Relaxed point defects in OsCa4Mg3Zn8C16O48 (R-3)

Each is one defect in a periodic cell, named by the atoms that it adds and removes. Nearby atoms may have rearranged, and its site needn't be the most stable one. Unless it was free, the lattice is the bulk crystal's, which may come from another functional.

C in place of one O atom (C17Ca4Mg3O47OsZn8, charge -2), loosely relaxed in r2SCAN:
80
Lattice="-4.7327 -8.1972 0 -9.4654 0 0 -4.7327 -2.7324 -10.3088" pbc="T T T"
Mg -9.444 -2.76 -10.307
C -11.831 -9.561 -9.07
C -16.52 -9.508 -9.052
O -15.878 -8.387 -9.091
O -11.206 -8.427 -9.084
O -13.487 -6.592 -9.062
O -8.774 -6.566 -9.071
C -14.175 -5.496 -9.064
O -10.74 -5.498 -9.076
C -9.451 -5.466 -9.066
O -13.538 -4.37 -9.109
O -8.831 -4.336 -9.06
O -6.457 -2.481 -9.126
O -11.136 -2.437 -9.097
O -13.12 -9.595 -9.013
O -8.332 -9.506 -8.989
O -5.994 -5.543 -9
Zn -14.178 -8.186 -7.892
Zn -9.456 -8.174 -7.883
Zn -11.841 -4.059 -7.922
Zn -7.06 -4.108 -7.943
O -14.72 -9.791 -6.664
O -10.037 -9.753 -6.672
O -10.196 -3.813 -6.692
C -9.454 -2.762 -6.669
C -4.728 -2.71 -6.67
O -12.553 -7.853 -6.566
O -7.84 -7.886 -6.589
O -15.272 -6.982 -6.588
O -10.537 -6.891 -6.567
C -11.824 -6.788 -6.586
C -7.09 -6.844 -6.605
O -7.604 -5.662 -6.563
O -12.389 -5.629 -6.569
O -5.456 -3.777 -6.633
O -8.173 -2.899 -6.576
O -12.914 -2.803 -6.631
Ca -7.085 -1.384 -5.157
Ca -4.838 -5.467 -5.117
Ca -9.436 -5.352 -5.08
Ca -11.751 -1.365 -5.128
O -11.038 -3.209 -3.974
O -4.232 -1.17 -3.863
O -9.022 -1.08 -3.942
C -14.232 -8.109 -3.761
O -6.046 -7.911 -3.812
C -11.832 -4.191 -3.793
O -3.646 -4.031 -3.785
C -9.495 -8.196 -3.749
O -10.778 -8.088 -3.709
O -8.755 -7.145 -3.737
O -11.319 -5.376 -3.686
O -6.679 -5.246 -3.66
O -6.347 -3.039 -3.676
O -13.464 -7.078 -3.63
C -7.145 -4.054 -3.594
O -8.421 -3.862 -3.548
Zn -11.844 -6.855 -2.359
Zn -4.682 -2.704 -2.448
Zn -7.147 -6.999 -2.303
Zn -9.531 -2.651 -2.243
O -3.08 -2.559 -1.358
C -2.354 -1.38 -1.273
O -12.444 -8.5 -1.24
O -7.902 -8.46 -1.193
O -10.08 -6.686 -1.218
O -5.394 -6.563 -1.195
C -9.477 -5.543 -1.183
O -8.183 -5.495 -1.166
C -4.737 -5.451 -1.213
O -12.914 -5.439 -1.182
O -10.159 -4.467 -1.17
O -5.412 -4.351 -1.231
C -10.483 -1.356 -1.174
C -7.029 -1.409 -1.21
O -5.744 -1.327 -1.241
O -7.603 -2.548 -1.139
Os -14.199 -8.209 -0.087
Mg -2.365 -3.984 -0.097
Mg -7.082 -4.131 -0.004

C in place of one O atom (C17Ca4Mg3O47OsZn8, charge +1, atomic moments summing to 0.9 μB), loosely relaxed in r2SCAN:
80
Lattice="-4.7327 -8.1972 0 -9.4654 0 0 -4.7327 -2.7324 -10.3088" pbc="T T T"
Mg -14.225 -10.917 -10.296
Mg -16.563 -6.857 -10.296
Mg -11.815 -6.852 -10.303
O -13.525 -4.366 -9.157
O -6.437 -2.512 -9.177
C -16.553 -9.573 -9.083
O -13.101 -9.614 -9.091
C -11.823 -9.561 -9.131
O -8.39 -9.589 -9.102
O -11.189 -8.45 -9.108
O -15.939 -8.442 -9.076
O -13.5 -6.581 -9.053
O -8.785 -6.569 -9.098
C -14.189 -5.502 -9.101
O -10.75 -5.499 -9.098
C -9.459 -5.466 -9.091
O -6.003 -5.504 -9.123
O -8.842 -4.33 -9.092
O -11.162 -2.482 -9.086
Zn -14.19 -8.2 -7.852
Zn -9.451 -8.176 -7.871
Zn -7.121 -4.132 -7.874
Zn -11.779 -4.106 -7.847
O -10.01 -9.776 -6.689
O -5.453 -3.803 -6.698
C -4.722 -2.741 -6.694
O -14.721 -9.761 -6.631
O -12.567 -7.873 -6.615
O -7.835 -7.89 -6.623
O -15.277 -6.954 -6.597
O -10.54 -6.944 -6.608
C -11.823 -6.822 -6.635
C -7.094 -6.838 -6.637
O -12.362 -5.651 -6.612
O -7.635 -5.669 -6.623
O -10.184 -3.782 -6.604
O -12.905 -2.849 -6.631
O -8.16 -2.849 -6.626
C -9.443 -2.729 -6.643
Ca -11.798 -9.559 -5.187
Ca -16.545 -9.548 -5.158
Ca -9.45 -5.451 -5.153
Ca -4.735 -5.433 -5.158
O -8.907 -1.119 -3.755
C -14.197 -8.161 -3.652
C -9.492 -8.213 -3.685
O -10.775 -8.089 -3.669
O -8.746 -7.165 -3.721
O -11.28 -5.252 -3.694
O -6.612 -5.268 -3.715
C -11.829 -4.086 -3.655
C -7.132 -4.087 -3.663
O -3.65 -3.986 -3.651
O -6.367 -3.053 -3.708
O -11.1 -3.028 -3.688
O -4.229 -1.189 -3.737
O -6.022 -8.079 -3.622
O -13.485 -7.089 -3.627
O -8.411 -3.947 -3.644
Zn -7.164 -6.795 -2.459
Zn -4.75 -2.742 -2.452
Zn -11.801 -6.798 -2.446
Zn -9.477 -2.662 -2.427
O -7.869 -8.46 -1.297
O -12.467 -8.484 -1.152
O -10.097 -6.594 -1.211
O -12.9 -5.474 -1.182
C -9.475 -5.459 -1.206
C -4.716 -5.475 -1.191
O -8.181 -5.438 -1.201
O -10.141 -4.355 -1.188
O -5.397 -4.387 -1.233
O -7.666 -2.537 -1.203
O -3.01 -2.491 -1.172
C -7.055 -1.419 -1.191
O -5.778 -1.337 -1.227
C -2.451 -1.342 -1.2
C -10.461 -1.21 -1.165
O -5.395 -6.595 -1.143
Os -9.502 -0.114 -0.1

C in place of one O atom (C17Ca4Mg3O47OsZn8, charge -1, atomic moments summing to 0.8 μB), loosely relaxed in r2SCAN:
80
Lattice="-4.7327 -8.1972 0 -9.4654 0 0 -4.7327 -2.7324 -10.3088" pbc="T T T"
C -11.836 -9.563 -9.091
C -16.532 -9.533 -9.065
O -15.9 -8.408 -9.093
O -11.203 -8.44 -9.09
O -13.489 -6.58 -9.058
O -8.778 -6.568 -9.075
C -14.178 -5.49 -9.073
O -10.743 -5.502 -9.079
C -9.454 -5.467 -9.073
O -13.532 -4.36 -9.115
O -8.837 -4.334 -9.073
O -11.146 -2.455 -9.104
O -6.473 -2.498 -9.14
O -13.123 -9.592 -9.047
O -8.352 -9.542 -9.01
O -5.996 -5.523 -9.047
Zn -14.178 -8.186 -7.886
Zn -9.454 -8.177 -7.878
Zn -11.818 -4.083 -7.897
Zn -7.088 -4.113 -7.919
O -14.73 -9.781 -6.681
O -10.022 -9.762 -6.671
O -10.194 -3.802 -6.666
C -9.455 -2.748 -6.672
C -4.727 -2.724 -6.668
O -12.556 -7.862 -6.584
O -7.835 -7.883 -6.602
O -15.271 -6.963 -6.6
O -10.537 -6.911 -6.577
C -11.822 -6.802 -6.598
C -7.09 -6.837 -6.619
O -7.617 -5.66 -6.583
O -12.377 -5.637 -6.576
O -5.462 -3.785 -6.646
O -8.173 -2.877 -6.597
O -12.912 -2.83 -6.62
Ca -7.08 -1.383 -5.164
Ca -16.494 -9.559 -5.148
Ca -4.804 -5.456 -5.118
Ca -9.442 -5.378 -5.096
O -11.066 -3.156 -3.883
O -9.007 -1.095 -3.93
O -6.047 -7.953 -3.771
O -4.211 -1.178 -3.808
C -9.486 -8.207 -3.726
C -14.229 -8.126 -3.748
O -10.769 -8.104 -3.7
O -8.754 -7.15 -3.734
O -11.312 -5.346 -3.685
O -6.664 -5.246 -3.668
C -11.836 -4.165 -3.735
O -3.654 -4.028 -3.705
O -6.35 -3.039 -3.673
O -13.471 -7.088 -3.627
C -7.143 -4.054 -3.604
O -8.421 -3.876 -3.57
Zn -11.83 -6.859 -2.389
Zn -7.16 -6.904 -2.369
Zn -4.675 -2.713 -2.425
Zn -9.53 -2.632 -2.312
O -3.041 -2.519 -1.27
O -12.45 -8.505 -1.233
O -7.868 -8.451 -1.242
O -10.083 -6.655 -1.22
O -5.401 -6.575 -1.174
O -12.909 -5.465 -1.171
C -9.481 -5.511 -1.192
O -8.186 -5.47 -1.179
C -4.73 -5.464 -1.199
O -10.159 -4.429 -1.174
O -5.398 -4.363 -1.227
O -7.612 -2.55 -1.154
C -7.031 -1.416 -1.208
C -2.371 -1.354 -1.242
C -10.453 -1.315 -1.204
O -5.746 -1.332 -1.234
Os -9.498 -0.045 -0.099
Mg -7.08 -4.128 0
Mg -2.368 -4.051 -0.045
Mg -4.714 -0.013 -0.008
